Relaxed structures from a DFT study of a free-standing 0.47 nm diameter [111] nanowire of Au (Fm-3m); 7 atoms per repeat

They can include metastable forms, forms that only their symmetry keeps from distorting, and reference structures, such as a clean host or a free molecule. Many lattices were held, and may come from another functional.

A wire (7 Au atoms), relaxed in PBEsol:
7
Lattice="7.1486 0 0 0 14.4 0 0 -7.2 12.4708" pbc="T F F"
Au 2.416 2.816 4.877
Au 4.733 4.384 4.877
Au 4.733 2.032 6.235
Au 0 3.6 6.235
Au 2.416 5.168 6.235
Au 2.416 2.816 7.594
Au 4.733 4.384 7.594

A wire (7 Au atoms), relaxed in r2SCAN:
7
Lattice="7.1486 0 0 0 14.4 0 0 -7.2 12.4708" pbc="T F F"
Au 2.408 2.807 4.862
Au 4.741 4.393 4.862
Au 4.741 2.015 6.235
Au 0 3.6 6.235
Au 2.408 5.185 6.235
Au 2.408 2.807 7.608
Au 4.741 4.393 7.608
